Relaxed structures from a DFT study of one Mo atom on free-standing pristine monolayer 1H-WSe2, at 2% biaxial tension

They can include metastable forms and reference structures, such as a clean host or a free molecule. Learned potentials proposed many of the starting structures, and made any amorphous part.

A slab (1 Mo, 54 Se and 27 W atoms, net moment 2 μB), relaxed in r2SCAN+rVV10:
82
Lattice="15.1432 8.743 0 -15.1432 8.743 0 0 0 17" pbc="T T F"
Se -6.734 3.888 5.84
Se -3.369 3.887 5.846
Se 3.367 3.887 5.846
Se 6.732 3.888 5.84
Se -8.419 6.803 5.841
Se -5.052 6.801 5.84
Se -1.687 6.796 5.844
Se 1.684 6.796 5.844
Se 5.05 6.801 5.84
Se 8.417 6.803 5.841
Se -10.099 9.719 5.844
Se -6.732 9.716 5.839
Se -3.367 9.713 5.839
Se -0.001 9.709 5.841
Se 3.365 9.713 5.839
Se 6.73 9.716 5.839
Se 10.097 9.719 5.844
Se -5.048 12.629 5.839
Se -1.683 12.625 5.84
Se 1.681 12.625 5.84
Se 5.045 12.629 5.839
Se -3.362 15.543 5.844
Se -0.001 15.54 5.845
Se 3.359 15.543 5.844
Se -1.677 0.975 5.864
Se 1.675 0.975 5.864
Se -0.001 3.878 5.864
W -3.373 1.949 7.491
W -0.001 1.943 7.516
W 3.371 1.949 7.491
W -8.417 4.858 7.483
W -5.056 4.861 7.484
W -1.692 4.86 7.491
W 1.69 4.861 7.491
W 5.053 4.861 7.484
W 8.414 4.858 7.483
W -10.1 7.774 7.486
W -6.734 7.773 7.483
W -3.37 7.773 7.484
W -0.001 7.767 7.486
W 3.368 7.773 7.484
W 6.731 7.773 7.483
W 10.098 7.774 7.486
W -8.411 10.688 7.484
W -5.049 10.686 7.482
W -1.684 10.683 7.482
W 1.682 10.683 7.482
W 5.047 10.686 7.482
W 8.409 10.688 7.484
W -3.366 13.596 7.484
W -0.001 13.592 7.484
W 3.364 13.596 7.484
W -1.682 16.505 7.491
W 1.68 16.505 7.491
Se -6.737 3.888 9.127
Se -3.378 3.892 9.136
Se 3.375 3.892 9.136
Se 6.734 3.888 9.127
Se -8.416 6.801 9.126
Se -5.053 6.803 9.127
Se -1.689 6.807 9.131
Se 1.686 6.807 9.131
Se 5.051 6.803 9.127
Se 8.414 6.801 9.126
Se -10.088 9.715 9.131
Se -6.73 9.715 9.126
Se -3.368 9.715 9.126
Se -0.001 9.712 9.126
Se 3.366 9.715 9.126
Se 6.728 9.715 9.126
Se 10.086 9.715 9.131
Se -5.049 12.627 9.126
Se -1.684 12.623 9.127
Se 1.682 12.623 9.127
Se 5.047 12.627 9.126
Se -3.37 15.535 9.131
Se -0.001 15.53 9.136
Se 3.368 15.535 9.131
Se -0.001 3.914 9.159
Se -13.437 9.7 9.159
Se 13.435 9.7 9.159
Mo -0.002 1.943 11.161

A slab (1 Mo, 54 Se and 27 W atoms, net moment 4 μB), relaxed in r2SCAN+rVV10:
82
Lattice="15.1432 8.743 0 -15.1432 8.743 0 0 0 17" pbc="T T F"
Se -6.733 3.887 5.749
Se -3.368 3.888 5.749
Se 3.366 3.888 5.75
Se 6.732 3.887 5.749
Se -5.051 6.801 5.747
Se 5.048 6.801 5.747
Se -10.094 9.715 5.749
Se -6.73 9.715 5.747
Se -3.367 9.712 5.746
Se -0.001 9.712 5.747
Se 3.365 9.713 5.747
Se 6.728 9.715 5.747
Se 10.092 9.714 5.749
Se -1.685 12.626 5.748
Se 1.683 12.626 5.748
Se -1.682 0.97 5.765
Se 1.679 0.971 5.764
Se -0.001 3.88 5.758
Se -11.785 6.804 5.759
Se -8.418 6.801 5.75
Se -1.683 6.796 5.751
Se 1.682 6.796 5.751
Se 8.415 6.802 5.752
Se 11.782 6.803 5.759
Se -5.046 12.631 5.751
Se 5.043 12.631 5.751
Se -0.001 15.545 5.764
W -3.377 1.949 7.388
W -0.001 1.944 7.41
W 3.374 1.948 7.388
W -8.415 4.858 7.392
W -5.051 4.86 7.391
W -1.686 4.855 7.397
W 1.683 4.856 7.397
W 5.05 4.861 7.392
W 8.413 4.858 7.393
W -13.462 7.772 7.41
W -10.097 7.774 7.397
W -6.731 7.772 7.39
W -3.367 7.771 7.39
W -0.001 7.77 7.391
W 3.365 7.771 7.391
W 6.729 7.773 7.392
W 10.095 7.774 7.398
W 13.459 7.771 7.41
W -8.41 10.687 7.391
W -5.048 10.685 7.391
W -1.685 10.682 7.39
W 1.683 10.682 7.39
W 5.046 10.685 7.391
W 8.408 10.686 7.391
W -3.364 13.599 7.397
W -0.001 13.588 7.387
W 3.361 13.599 7.396
Se -6.733 3.887 9.034
Se -3.373 3.888 9.038
Se -0.001 3.892 9.048
Se 3.37 3.888 9.037
Se 6.731 3.887 9.035
Se -11.774 6.797 9.047
Se -8.412 6.801 9.035
Se -5.05 6.802 9.034
Se -1.685 6.801 9.035
Se 1.683 6.801 9.035
Se 5.048 6.802 9.035
Se 8.41 6.801 9.036
Se 11.772 6.796 9.048
Se -10.091 9.718 9.038
Se -6.73 9.714 9.034
Se -3.367 9.713 9.034
Se -0.001 9.713 9.033
Se 3.365 9.713 9.034
Se 6.728 9.715 9.035
Se 10.088 9.718 9.038
Se -5.049 12.627 9.036
Se -1.683 12.621 9.037
Se 1.681 12.622 9.037
Se 5.047 12.628 9.035
Se -1.685 0.972 9.06
Se 1.682 0.972 9.06
Se -0.001 15.541 9.06
Mo 15.142 8.741 11.254

A slab (1 Mo, 54 Se and 27 W atoms, net moment 4 μB), relaxed in r2SCAN+rVV10:
82
Lattice="15.1432 8.743 0 -15.1432 8.743 0 0 0 17" pbc="T T F"
Se -3.37 3.863 5.755
Se 0.001 3.861 5.77
Se 3.362 3.861 5.77
Se -8.418 6.778 5.758
Se -5.053 6.779 5.755
Se -1.687 6.779 5.755
Se 1.682 6.77 5.765
Se 5.05 6.779 5.755
Se 8.416 6.779 5.756
Se -13.462 9.693 5.77
Se -10.102 9.694 5.765
Se -6.735 9.693 5.758
Se -3.368 9.692 5.755
Se -0.001 9.686 5.758
Se 3.364 9.686 5.758
Se 6.731 9.692 5.755
Se 10.099 9.693 5.758
Se 13.465 9.694 5.765
Se -8.41 12.606 5.755
Se -5.047 12.606 5.754
Se -1.684 12.602 5.755
Se 1.682 12.6 5.756
Se 5.047 12.602 5.755
Se 8.41 12.606 5.754
Se -3.362 15.522 5.758
Se -0.002 15.515 5.755
Se 3.365 15.515 5.755
W -0.001 1.919 7.415
W -5.053 4.835 7.398
W -1.694 4.84 7.393
W 1.682 4.833 7.416
W 5.057 4.84 7.393
W -10.1 7.747 7.403
W -6.734 7.749 7.399
W -0.004 7.745 7.404
W 3.367 7.744 7.404
W 10.097 7.749 7.4
W -3.37 7.751 7.398
W 6.733 7.751 7.398
W -11.779 10.662 7.415
W -8.415 10.665 7.403
W -5.049 10.664 7.399
W -1.685 10.661 7.399
W 1.682 10.659 7.4
W 5.048 10.661 7.399
W 8.413 10.664 7.399
W 11.778 10.666 7.403
W -6.727 13.578 7.398
W -3.364 13.576 7.399
W -0.002 13.572 7.398
W 3.365 13.572 7.398
W 6.728 13.576 7.399
W -1.679 16.49 7.403
W 1.681 16.478 7.393
Se -3.372 3.867 9.044
Se -8.415 6.775 9.043
Se -5.052 6.778 9.041
Se -1.691 6.779 9.044
Se 5.054 6.779 9.044
Se 8.415 6.778 9.041
Se -6.731 9.692 9.043
Se -3.368 9.692 9.042
Se -0.003 9.69 9.043
Se 3.366 9.69 9.043
Se 6.731 9.692 9.042
Se 10.094 9.692 9.043
Se -8.408 12.61 9.043
Se -5.047 12.606 9.042
Se -1.684 12.603 9.042
Se 1.682 12.601 9.041
Se 5.047 12.603 9.042
Se 8.41 12.606 9.042
Se -3.365 15.518 9.042
Se 0.001 15.512 9.044
Se 3.363 15.512 9.044
Se -0.003 3.863 9.066
Se 3.366 3.863 9.065
Se 1.682 6.781 9.054
Se -13.462 9.689 9.065
Se -10.092 9.688 9.053
Se 13.455 9.688 9.053
Mo 1.672 2.897 11.245

A slab (1 Mo, 54 Se and 27 W atoms, net moment 4 μB), relaxed in r2SCAN+rVV10:
82
Lattice="15.1432 8.743 0 -15.1432 8.743 0 0 0 17" pbc="T T F"
Se -6.732 3.885 5.838
Se -3.367 3.88 5.842
Se 0.003 3.88 5.842
Se 3.369 3.885 5.838
Se -11.78 6.803 5.842
Se -8.413 6.8 5.836
Se -5.047 6.797 5.836
Se -1.682 6.793 5.839
Se 1.684 6.797 5.836
Se 5.05 6.8 5.836
Se 8.417 6.803 5.842
Se -13.457 9.714 5.844
Se -10.092 9.715 5.838
Se -6.728 9.713 5.836
Se -3.364 9.71 5.838
Se 0 9.71 5.838
Se 3.365 9.713 5.836
Se 6.729 9.715 5.838
Se 10.094 9.714 5.844
Se -8.407 12.63 5.839
Se -5.042 12.628 5.842
Se -1.682 12.625 5.844
Se 1.678 12.628 5.842
Se 5.044 12.63 5.839
Se 13.462 9.705 5.865
Se -3.357 15.546 5.865
Se -0.006 15.546 5.865
W 0.011 1.945 7.49
W -8.414 4.858 7.48
W -5.05 4.857 7.482
W -1.682 4.852 7.484
W 1.687 4.857 7.482
W 5.051 4.858 7.48
W 8.417 4.858 7.484
W -13.452 7.777 7.49
W -10.092 7.772 7.482
W -6.729 7.77 7.479
W -3.365 7.767 7.48
W 0.001 7.767 7.48
W 3.366 7.77 7.479
W 6.728 7.772 7.482
W 10.089 7.777 7.49
W -11.771 10.688 7.482
W -8.409 10.685 7.48
W -5.047 10.681 7.482
W -1.682 10.677 7.482
W 1.683 10.681 7.482
W 5.046 10.686 7.48
W 8.408 10.688 7.482
W 11.769 10.688 7.49
W -3.362 13.589 7.49
W -0.001 13.588 7.49
W 3.363 13.601 7.484
W -1.682 16.513 7.516
Se -6.734 3.888 9.125
Se -3.369 3.892 9.13
Se 0.006 3.892 9.129
Se 3.371 3.888 9.125
Se -11.768 6.799 9.13
Se -8.41 6.8 9.123
Se -5.048 6.8 9.123
Se -1.682 6.797 9.124
Se 1.685 6.8 9.123
Se 5.047 6.8 9.123
Se 8.405 6.799 9.13
Se -13.448 9.72 9.136
Se -10.089 9.716 9.125
Se -6.729 9.711 9.123
Se -3.365 9.707 9.125
Se 0.002 9.707 9.125
Se 3.366 9.711 9.123
Se 6.726 9.715 9.125
Se 10.085 9.72 9.136
Se -8.411 12.628 9.123
Se -5.051 12.619 9.129
Se -1.682 12.614 9.136
Se 1.688 12.619 9.13
Se 5.047 12.628 9.124
Se -1.682 1 9.158
Se -3.39 15.527 9.158
Se 0.027 15.527 9.159
Mo 13.461 7.77 11.164

A slab (1 Mo, 54 Se and 27 W atoms, net moment 2 μB), relaxed in r2SCAN+rVV10:
82
Lattice="15.1432 8.743 0 -15.1432 8.743 0 0 0 17" pbc="T T F"
Se -1.67 1.247 6.815
Se -3.355 4.114 6.768
Se 0.009 4.12 6.766
Se 8.239 6.645 6.759
Se -1.674 6.923 6.847
Se -6.769 9.691 6.842
Se 3.424 9.692 6.842
Se -1.673 12.593 6.846
Se 3.558 15.388 6.76
Se 3.328 3.835 6.858
Se -8.358 6.748 6.857
Se 5.012 6.749 6.855
Se -5.053 6.849 6.852
Se 1.708 6.851 6.853
Se -13.563 9.619 6.926
Se -10.142 9.649 6.856
Se 6.799 9.648 6.858
Se 10.22 9.612 6.926
Se -3.384 9.744 6.858
Se 0.037 9.744 6.859
Se -8.488 12.539 6.853
Se 5.144 12.538 6.853
Se -5.108 12.575 6.855
Se 1.764 12.574 6.854
Se 8.473 12.576 6.858
Se -3.467 15.433 6.863
Se 0.126 15.429 6.876
W -3.324 2.355 8.5
W -0.022 2.366 8.499
W 4.999 4.799 8.5
W -5.03 4.912 8.5
W 1.685 4.912 8.5
W -1.673 5.004 8.5
W 9.794 7.451 8.5
W -10.054 7.691 8.5
W 6.708 7.689 8.5
W -6.728 7.775 8.5
W -3.372 7.823 8.5
W 0.025 7.823 8.5
W 3.384 7.776 8.5
W 12.138 8.536 8.499
Mo 14.83 8.561 8.499
W -11.81 10.632 8.5
W -8.462 10.611 8.5
W 5.118 10.61 8.5
W 8.473 10.628 8.5
W -5.107 10.659 8.5
W -1.675 10.688 8.5
W 1.762 10.658 8.5
W -6.832 13.528 8.5
W -3.384 13.472 8.499
W 0.037 13.462 8.499
W 3.487 13.527 8.5
W 6.801 13.54 8.5
W 2.002 16.196 8.499
Se 3.327 3.835 10.142
Se -8.358 6.748 10.143
Se 5.012 6.749 10.145
Se -5.053 6.849 10.148
Se 1.708 6.851 10.147
Se -13.563 9.619 10.073
Se -10.142 9.649 10.143
Se 6.799 9.648 10.142
Se 10.22 9.612 10.074
Se -3.384 9.744 10.141
Se 0.037 9.744 10.14
Se -8.487 12.539 10.147
Se 5.144 12.538 10.146
Se -5.108 12.575 10.145
Se 1.764 12.574 10.146
Se 8.473 12.576 10.142
Se -3.467 15.433 10.136
Se 0.123 15.429 10.122
Se -1.669 1.245 10.183
Se -3.355 4.114 10.232
Se 0.008 4.12 10.233
Se 8.239 6.645 10.241
Se -1.674 6.923 10.152
Se -6.768 9.692 10.157
Se 3.424 9.692 10.158
Se -1.673 12.593 10.153
Se 3.558 15.388 10.239

A slab (1 Mo, 54 Se and 27 W atoms), relaxed in r2SCAN+rVV10:
82
Lattice="15.1432 8.743 0 -15.1432 8.743 0 0 0 17" pbc="T T F"
Se -3.35 4.16 6.72
Se 8.204 6.652 6.718
Se 0.28 15.365 6.716
Se 3.342 3.838 6.847
Se -6.675 3.891 6.848
Se 0.005 3.928 6.844
Se -11.659 6.74 6.843
Se 4.989 6.741 6.835
Se -8.355 6.78 6.835
Se 1.683 6.796 6.834
Se -5.035 6.887 6.835
Se -1.647 6.889 6.835
Se -10.093 9.668 6.837
Se -6.732 9.719 6.834
Se 0.045 9.727 6.837
Se 3.416 9.668 6.834
Se 6.758 9.661 6.849
Se -3.34 9.752 6.845
Se 1.798 12.541 6.839
Se -8.465 12.556 6.838
Se -5.066 12.603 6.844
Se 5.126 12.581 6.846
Se -1.696 1.109 6.851
Se -13.454 9.659 6.859
Se 10.129 9.701 6.868
Se -1.626 12.623 6.853
Se -3.446 15.483 6.858
W 0.049 1.991 8.485
W -3.329 2.457 8.482
W -8.349 4.847 8.487
W 5.014 4.806 8.486
W 1.68 4.865 8.486
W -4.998 4.963 8.486
W -1.683 4.965 8.486
W 9.681 7.493 8.482
W -10.019 7.736 8.489
W 3.355 7.74 8.486
W 6.677 7.672 8.485
W -6.715 7.799 8.487
W -3.341 7.827 8.487
W 0.034 7.806 8.487
W 11.885 8.69 8.479
W -11.773 10.63 8.488
W -8.43 10.64 8.487
W 1.756 10.63 8.489
W 5.09 10.631 8.487
W -5.056 10.683 8.487
W -1.632 10.694 8.488
W 8.416 10.686 8.483
W -6.806 13.548 8.485
W -3.36 13.524 8.487
W 0.146 13.522 8.495
W 3.457 13.542 8.49
Mo -1.142 16.15 8.506
W 1.793 16.406 8.494
Se -1.688 1.094 10.112
Se 3.343 3.84 10.127
Se -6.673 3.889 10.123
Se 0.004 3.927 10.128
Se -11.654 6.74 10.139
Se 4.99 6.741 10.137
Se -8.353 6.78 10.14
Se 1.683 6.795 10.139
Se -5.034 6.886 10.138
Se -1.647 6.888 10.137
Se -13.454 9.664 10.118
Se -10.092 9.67 10.139
Se -6.732 9.72 10.139
Se 0.045 9.725 10.139
Se 3.418 9.666 10.141
Se 6.761 9.66 10.121
Se 10.133 9.699 10.095
Se -3.342 9.751 10.129
Se 1.801 12.537 10.144
Se -8.464 12.557 10.135
Se -5.067 12.604 10.128
Se -1.63 12.62 10.127
Se 5.129 12.579 10.13
Se -3.438 15.483 10.109
Se -3.349 4.156 10.249
Se 8.208 6.653 10.251
Se 0.292 15.36 10.284

A slab (1 Mo, 54 Se and 27 W atoms), relaxed in r2SCAN+rVV10:
82
Lattice="15.1432 8.743 0 -15.1432 8.743 0 0 0 17" pbc="T T F"
Se 0.381 15.41 6.604
Se -0.023 4.095 6.65
Se -11.46 6.662 6.652
Se -13.42 9.673 6.734
Se -1.79 1.055 6.766
Se -6.697 3.867 6.823
Se -3.396 3.913 6.815
Se 3.361 3.893 6.764
Se 6.712 3.877 6.815
Se -8.303 6.775 6.802
Se -5.021 6.826 6.793
Se 5.028 6.79 6.801
Se 8.331 6.779 6.838
Se 11.611 6.79 6.838
Se -1.703 6.871 6.777
Se 1.687 6.859 6.772
Se -10.058 9.696 6.776
Se -6.728 9.719 6.794
Se 3.399 9.702 6.784
Se 6.744 9.68 6.831
Se -3.377 9.762 6.787
Se -0.006 9.759 6.781
Se -5.083 12.64 6.848
Se 1.793 12.57 6.761
Se 5.154 12.551 6.793
Se -1.714 12.698 6.796
Se 10.029 9.678 6.878
Mo -0.156 17.274 8.213
W 2.117 16.211 8.348
W -0.03 2.317 8.354
W 5.01 4.847 8.44
W -1.68 4.931 8.418
W 1.663 4.904 8.397
W -9.998 7.731 8.43
W -6.679 7.786 8.449
W -3.363 7.824 8.436
W -0.007 7.816 8.416
W 3.361 7.784 8.436
W -11.755 10.683 8.383
W -8.417 10.666 8.444
W -1.696 10.736 8.423
W 1.723 10.673 8.421
W 0.078 13.537 8.355
W 3.503 13.554 8.419
W -3.441 2.002 8.495
W -8.358 4.834 8.457
W -5.041 4.902 8.457
W 8.354 4.851 8.484
W 6.674 7.744 8.482
W 9.936 7.72 8.546
W 5.07 10.644 8.458
W -5.07 10.677 8.451
W 8.388 10.686 8.495
W -3.431 13.63 8.51
W 12.788 7.836 8.714
Se -13.52 9.643 9.907
Se 3.317 3.858 10.049
Se 1.746 12.615 10.038
Se 0.087 15.477 9.968
Se -1.704 1.165 10.089
Se -6.701 3.903 10.118
Se 6.673 3.855 10.099
Se -3.373 3.958 10.101
Se 0.002 4.046 10.123
Se -8.33 6.792 10.092
Se -5.012 6.84 10.101
Se 1.669 6.833 10.059
Se 4.982 6.772 10.104
Se -1.683 6.863 10.07
Se -10.114 9.701 10.062
Se -6.739 9.713 10.101
Se 3.364 9.705 10.094
Se 6.709 9.69 10.13
Se -3.355 9.757 10.084
Se -0.001 9.752 10.057
Se -5.102 12.582 10.111
Se 5.117 12.574 10.099
Se -1.637 12.672 10.054
Se -11.556 6.681 10.16
Se 8.269 6.753 10.173
Se 10.029 9.727 10.157
Se -3.652 15.372 10.396

A slab (1 Mo, 54 Se and 27 W atoms, net moment 2 μB), relaxed in r2SCAN+rVV10:
82
Lattice="15.1432 8.743 0 -15.1432 8.743 0 0 0 17" pbc="T T F"
Se 1.89 1.637 6.522
Se -0.474 15.03 6.522
Se -1.529 0.882 6.757
Se 0.016 4.101 6.848
Se -3.544 15.421 6.848
Se -6.743 3.892 6.928
Se -3.341 3.881 6.882
Se -5.058 6.788 6.949
Se 6.735 9.728 6.949
Se 10.111 9.695 6.882
Se 6.735 3.894 6.991
Se 3.469 4.064 6.972
Se -8.462 6.819 6.989
Se -1.689 6.845 6.958
Se 8.37 6.782 6.958
Se 1.709 6.881 6.965
Se 5.067 6.855 6.985
Mo -14.375 8.299 7.023
Se -10.063 9.727 6.974
Se -6.741 9.698 6.979
Se -3.404 9.67 6.985
Se -0.005 9.705 6.991
Se 3.374 9.731 6.979
Se -1.785 12.448 6.972
Se -5.105 12.564 6.966
Se 1.687 12.593 6.974
Se 5.006 12.66 6.989
Se -11.98 6.916 7.09
W 0.17 2.119 8.359
W -1.752 16.278 8.359
W -3.286 1.897 8.467
W 3.434 2.066 8.553
W -5.029 4.827 8.557
W -8.415 4.858 8.601
W -1.677 4.871 8.55
W 1.698 4.94 8.583
W 5.1 4.935 8.647
W -3.388 7.744 8.616
W -6.73 7.753 8.609
W 0.006 7.777 8.624
W 3.383 7.809 8.635
W 6.742 7.804 8.616
W 10.086 7.758 8.55
W -1.724 10.601 8.647
W -8.402 10.689 8.631
W -5.072 10.651 8.635
W 1.685 10.674 8.631
W 5.063 10.693 8.609
W 8.448 10.684 8.557
W -3.429 13.544 8.583
W -0.073 13.479 8.553
W -6.733 13.591 8.624
W -10.134 7.804 8.655
W 3.317 13.616 8.655
W -13.384 7.727 9.027
Se -1.516 0.874 9.943
Se 1.717 1.158 10.209
Se -3.323 3.796 10.155
Se -6.701 3.868 10.211
Se 0.01 3.899 10.177
Se 3.389 3.964 10.242
Se -5.053 6.736 10.24
Se -8.404 6.796 10.249
Se -1.69 6.768 10.24
Se 8.436 6.821 10.24
Se 10.194 9.722 10.155
Se 6.783 9.75 10.24
Se -1.74 12.568 10.242
Se 5.055 12.622 10.249
Se -0.145 15.419 10.209
Se -3.372 15.527 10.177
Se 1.694 6.827 10.27
Se 5.078 6.863 10.29
Se -6.743 9.678 10.274
Se -3.405 9.656 10.29
Se 0.002 9.693 10.284
Se 3.39 9.742 10.274
Se -10.107 9.763 10.26
Se -8.394 12.637 10.284
Se -5.066 12.605 10.27
Se 1.634 12.613 10.26
Se -11.589 6.69 10.478

A slab (1 Mo, 54 Se and 27 W atoms, net moment 2 μB), relaxed in r2SCAN+rVV10:
82
Lattice="15.1432 8.743 0 -15.1432 8.743 0 0 0 17" pbc="T T F"
Se 11.584 6.688 6.521
Se -1.697 6.827 6.731
Se -5.082 6.862 6.711
Se -3.393 9.741 6.727
Se -0.006 9.692 6.717
Se 3.401 9.655 6.711
Se 6.738 9.678 6.726
Se 10.103 9.763 6.74
Se -1.637 12.612 6.741
Se 5.062 12.604 6.732
Se 8.39 12.636 6.717
Se -1.722 1.16 6.789
Se 3.319 3.794 6.845
Se -0.013 3.899 6.823
Se 6.697 3.867 6.79
Se -3.393 3.965 6.758
Se 5.049 6.735 6.761
Se -8.44 6.82 6.762
Se 1.686 6.768 6.761
Se 8.4 6.795 6.75
Se -10.198 9.72 6.847
Se -6.787 9.749 6.761
Se -5.059 12.621 6.751
Se 1.736 12.567 6.759
Se 0.141 15.419 6.795
Se 3.369 15.526 6.825
Se 1.512 0.873 7.058
W 13.377 7.73 7.97
W 10.129 7.803 8.344
W -3.321 13.614 8.345
W -3.437 2.066 8.448
W 5.025 4.826 8.443
W -5.104 4.934 8.354
W -1.702 4.939 8.418
W 8.411 4.857 8.399
W 3.384 7.743 8.385
W -6.746 7.804 8.386
W -3.387 7.808 8.366
W -0.01 7.776 8.377
W 6.726 7.752 8.391
W 1.721 10.6 8.355
W 5.068 10.649 8.366
W -8.451 10.683 8.444
W -5.068 10.692 8.392
W -1.689 10.673 8.37
W 8.398 10.688 8.369
W 0.069 13.476 8.449
W 3.425 13.543 8.42
W 6.73 13.59 8.378
W 3.282 1.896 8.534
W 1.673 4.87 8.45
W -10.089 7.757 8.452
W -0.174 2.118 8.64
W 1.751 16.277 8.644
Se 11.977 6.915 9.908
Se -6.739 3.892 10.01
Se -3.473 4.064 10.029
Se -8.373 6.781 10.044
Se 1.685 6.843 10.043
Se 8.458 6.818 10.011
Se -5.07 6.854 10.016
Se -1.713 6.88 10.036
Mo 14.37 8.297 9.975
Se -3.378 9.73 10.022
Se 0.001 9.704 10.01
Se 3.4 9.668 10.017
Se 6.737 9.696 10.022
Se 10.059 9.726 10.026
Se 1.782 12.447 10.031
Se -1.691 12.592 10.027
Se 5.101 12.563 10.036
Se -5.01 12.659 10.011
Se 3.337 3.881 10.119
Se 6.739 3.892 10.072
Se 5.054 6.787 10.051
Se -10.114 9.694 10.119
Se -6.739 9.727 10.052
Se 1.524 0.88 10.244
Se -0.02 4.099 10.151
Se 3.542 15.419 10.155
Se -1.893 1.637 10.478
Se 0.47 15.029 10.479

A slab (54 Se and 27 W atoms), relaxed in r2SCAN+rVV10:
81
Lattice="15.1432 8.743 0 -15.1432 8.743 0 0 0 17" pbc="T T F"
Se -1.64 1.138 6.838
Se 0.02 3.974 6.84
Se -3.344 4.069 6.772
Se 8.259 6.675 6.773
Se -5.121 12.553 6.84
Se 1.742 12.592 6.848
Se -3.491 15.409 6.839
Se 3.416 15.493 6.849
Se 3.348 3.86 6.856
Se -8.389 6.752 6.852
Se -5.046 6.829 6.857
Se 1.695 6.825 6.85
Se 5.016 6.768 6.857
Se -1.656 6.872 6.853
Se 10.274 9.602 6.933
Se -13.471 9.677 6.873
Se -10.113 9.662 6.852
Se -6.755 9.677 6.85
Se -3.361 9.727 6.856
Se 0.028 9.74 6.852
Se 3.412 9.702 6.852
Se 6.799 9.677 6.863
Se -8.47 12.555 6.854
Se -1.663 12.638 6.872
Se 5.101 12.588 6.86
Se 8.471 12.574 6.864
Se 0.063 15.495 6.875
W 0.063 2.068 8.5
W -3.259 2.295 8.5
W 5.019 4.82 8.5
W -5.019 4.889 8.5
W -1.673 4.941 8.5
W 1.693 4.89 8.5
W 9.837 7.488 8.5
W -10.064 7.722 8.5
W 6.71 7.716 8.5
W -6.736 7.754 8.5
W -3.356 7.801 8.5
W 0.028 7.812 8.5
W 3.37 7.769 8.5
W 12.228 8.475 8.499
W -8.443 10.626 8.5
W -5.08 10.646 8.5
W 5.104 10.645 8.5
W 8.503 10.624 8.5
W -11.784 10.652 8.5
W -1.665 10.691 8.5
W 1.733 10.667 8.5
W -6.805 13.535 8.5
W -3.448 13.467 8.499
W 0.077 13.569 8.5
W 3.414 13.561 8.5
W 6.784 13.557 8.5
W 1.736 16.445 8.499
Se 3.348 3.86 10.144
Se -8.389 6.752 10.149
Se -5.046 6.829 10.144
Se 1.695 6.824 10.15
Se 5.016 6.768 10.144
Se -1.656 6.872 10.147
Se 10.274 9.602 10.067
Se -13.471 9.677 10.126
Se -10.113 9.662 10.148
Se -6.755 9.677 10.15
Se -3.36 9.727 10.144
Se 0.028 9.74 10.147
Se 3.411 9.702 10.148
Se 6.799 9.677 10.137
Se -8.47 12.555 10.146
Se -1.663 12.638 10.127
Se 5.101 12.588 10.14
Se 8.471 12.574 10.137
Se 0.061 15.496 10.122
Se -1.639 1.136 10.161
Se 0.019 3.974 10.159
Se -3.343 4.069 10.228
Se 8.259 6.675 10.227
Se -5.121 12.553 10.159
Se 1.742 12.593 10.151
Se -3.49 15.409 10.16
Se 3.415 15.493 10.151
